Relaxed structures: P63mc CdS(10-10) on Fm-3m CaS(100)

3 cells of CdS(10-10) on 5 of CaS(100), with [1-210] along [011]; the film is strained by −0.9% and −3.1% in the plane and +2.6% along its normal. The learned potential PET-MAD placed the film on the substrate, for up to three pairs of terminations. DFT then relaxed up to 6 Å on each side of the interface, with the rest of the substrate held and the rest of the film rigid, and the same atoms of each slab alone.

The interface (35 Ca, 36 Cd and 71 S atoms), relaxed in r2SCAN+rVV10:
142
Lattice="4.0193 0 0 0 20.0965 0 0 0 53.76" pbc="T T F"
S 2.013 2.008 7.093
S 2.013 6.027 7.093
S 2.013 10.046 7.093
S 2.013 14.066 7.093
S 2.013 18.085 7.093
Ca 0.003 4.017 7.174
Ca 0.003 8.036 7.174
Ca 0.003 12.055 7.174
Ca 0.003 16.074 7.174
Ca 0.003 20.094 7.174
Ca 2.012 2.009 9.933
Ca 2.012 6.028 9.933
Ca 2.012 10.048 9.933
Ca 2.012 14.067 9.933
Ca 2.012 18.086 9.933
S 0.001 -0.001 9.967
S 0.001 4.019 9.967
S 0.001 8.038 9.967
S 0.001 12.057 9.967
S 0.001 16.076 9.967
Ca 0 0 12.79
S 2.01 2.01 12.79
Ca 0 4.019 12.79
S 2.01 6.029 12.79
Ca 0 8.039 12.79
S 2.01 10.048 12.79
Ca 0 12.058 12.79
S 2.01 14.068 12.79
Ca 0 16.077 12.79
S 2.01 18.087 12.79
S 0 0 15.632
Ca 2.01 2.01 15.632
S 0 4.019 15.632
Ca 2.01 6.029 15.632
S 0 8.039 15.632
Ca 2.01 10.048 15.632
S 0 12.058 15.632
Ca 2.01 14.068 15.632
S 0 16.077 15.632
Ca 2.01 18.087 15.632
Ca 0 0 18.474
S 2.01 2.01 18.474
Ca 0 4.019 18.474
S 2.01 6.029 18.474
Ca 0 8.039 18.474
S 2.01 10.048 18.474
Ca 0 12.058 18.474
S 2.01 14.068 18.474
Ca 0 16.077 18.474
S 2.01 18.087 18.474
Ca 2.017 14.089 21.22
Ca 2.007 1.973 21.284
S 4.015 4.026 21.258
Ca 1.999 6.019 21.343
S 4.017 12.026 21.291
S 0.006 16.116 21.282
Ca 2.005 18.083 21.334
S 4.016 20.066 21.337
Ca 1.993 10.062 21.376
S 4.003 8.043 21.453
S 2.074 14.142 23.874
S 2.02 2.015 24.041
Ca 3.994 3.882 23.993
Ca 0.009 12.28 24.096
Ca 0.025 15.985 24.108
Ca 0.008 0.056 24.224
S 2.007 5.858 24.24
S 1.987 18.014 24.326
Ca 4.004 7.997 24.357
S 1.943 10.16 24.426
S 0.572 13.5 26.724
S 0.716 0.342 26.921
Cd 1.422 5.111 26.905
Cd 1.244 11.037 26.863
Cd 1.257 18.019 26.94
S 0.661 7.444 27.006
S 3.293 3.814 27.888
Cd 2.587 14.34 27.952
S 3.195 16.887 28.026
Cd 2.725 1.278 28.055
S 3.199 10.469 28.257
Cd 2.671 8.038 28.372
S 2.872 0.349 30.432
Cd 2.902 4.405 30.385
S 2.866 13.828 30.435
Cd 2.898 17.873 30.4
S 2.874 6.936 30.577
Cd 2.884 11.344 30.589
Cd 0.881 1.164 31.73
Cd 0.881 7.862 31.73
Cd 0.881 14.561 31.73
S 0.881 3.708 31.764
S 0.881 10.407 31.764
S 0.881 17.106 31.764
S 0.882 0.355 34.127
S 0.882 7.054 34.127
S 0.882 13.753 34.127
Cd 0.881 4.512 34.159
Cd 0.881 11.21 34.159
Cd 0.881 17.909 34.159
Cd 2.891 1.164 35.417
Cd 2.891 7.862 35.417
Cd 2.891 14.561 35.417
S 2.89 3.708 35.45
S 2.89 10.407 35.45
S 2.89 17.106 35.45
S 2.892 0.355 37.813
Cd 2.891 4.512 37.846
S 2.892 7.054 37.813
Cd 2.891 11.21 37.846
S 2.892 13.753 37.813
Cd 2.891 17.909 37.846
Cd 0.881 1.164 39.103
S 0.881 3.708 39.137
Cd 0.881 7.862 39.103
S 0.881 10.407 39.137
Cd 0.881 14.561 39.103
S 0.881 17.106 39.137
S 0.882 0.355 41.499
Cd 0.881 4.512 41.532
S 0.882 7.054 41.499
Cd 0.881 11.21 41.532
S 0.882 13.753 41.499
Cd 0.881 17.909 41.532
Cd 2.892 1.238 42.71
Cd 2.892 7.937 42.71
Cd 2.892 14.636 42.71
S 2.891 3.763 42.866
S 2.891 10.461 42.866
S 2.891 17.16 42.866
S 2.893 0.423 45.121
S 2.893 7.122 45.121
S 2.893 13.82 45.121
Cd 2.895 4.558 45.337
Cd 2.895 11.256 45.337
Cd 2.895 17.955 45.337
Cd 0.882 1.671 45.852
Cd 0.882 8.37 45.852
Cd 0.882 15.069 45.852
S 0.885 3.919 46.679
S 0.885 10.618 46.679
S 0.885 17.317 46.679

The strained slab of P63mc CdS(10-10) alone (36 Cd and 36 S atoms), relaxed in r2SCAN+rVV10:
72
Lattice="4.0193 0 0 0 20.0965 0 0 0 33.6" pbc="T T F"
S 0.877 0.562 6.755
S 0.877 7.261 6.756
S 0.877 13.96 6.755
Cd 0.874 5.013 7.58
Cd 0.874 11.712 7.578
Cd 0.874 18.409 7.579
Cd 2.887 1.201 8.092
Cd 2.887 7.899 8.093
Cd 2.887 14.598 8.092
S 2.884 3.764 8.312
S 2.885 10.461 8.311
S 2.885 17.16 8.312
S 2.884 0.404 10.562
S 2.884 7.103 10.562
S 2.884 13.801 10.562
Cd 2.883 4.58 10.72
Cd 2.883 11.278 10.719
Cd 2.883 17.977 10.719
Cd 0.874 1.152 11.896
S 0.873 3.696 11.93
Cd 0.874 7.851 11.896
S 0.873 10.395 11.93
Cd 0.874 14.55 11.896
S 0.873 17.094 11.93
S 0.875 0.344 14.293
Cd 0.874 4.5 14.325
S 0.875 7.042 14.293
Cd 0.874 11.199 14.325
S 0.875 13.741 14.293
Cd 0.874 17.898 14.325
Cd 2.883 1.152 15.583
S 2.883 3.696 15.616
Cd 2.883 7.851 15.583
S 2.883 10.395 15.616
Cd 2.883 14.55 15.583
S 2.883 17.094 15.616
S 2.884 0.344 17.979
Cd 2.883 4.5 18.012
S 2.884 7.042 17.979
Cd 2.883 11.199 18.012
S 2.884 13.741 17.979
Cd 2.883 17.898 18.012
Cd 0.874 1.152 19.269
S 0.873 3.696 19.303
Cd 0.874 7.851 19.269
S 0.873 10.395 19.303
Cd 0.874 14.55 19.269
S 0.873 17.094 19.303
S 0.875 0.344 21.666
Cd 0.874 4.5 21.698
S 0.875 7.042 21.666
Cd 0.874 11.199 21.698
S 0.875 13.741 21.666
Cd 0.874 17.898 21.698
Cd 2.884 1.227 22.876
Cd 2.884 7.926 22.876
Cd 2.884 14.625 22.876
S 2.884 3.751 23.032
S 2.884 10.45 23.032
S 2.884 17.149 23.032
S 2.886 0.411 25.288
S 2.886 7.11 25.288
S 2.886 13.809 25.288
Cd 2.888 4.546 25.503
Cd 2.888 11.245 25.503
Cd 2.888 17.944 25.503
Cd 0.875 1.659 26.018
Cd 0.875 8.358 26.018
Cd 0.875 15.057 26.018
S 0.878 3.907 26.845
S 0.878 10.606 26.845
S 0.878 17.305 26.845
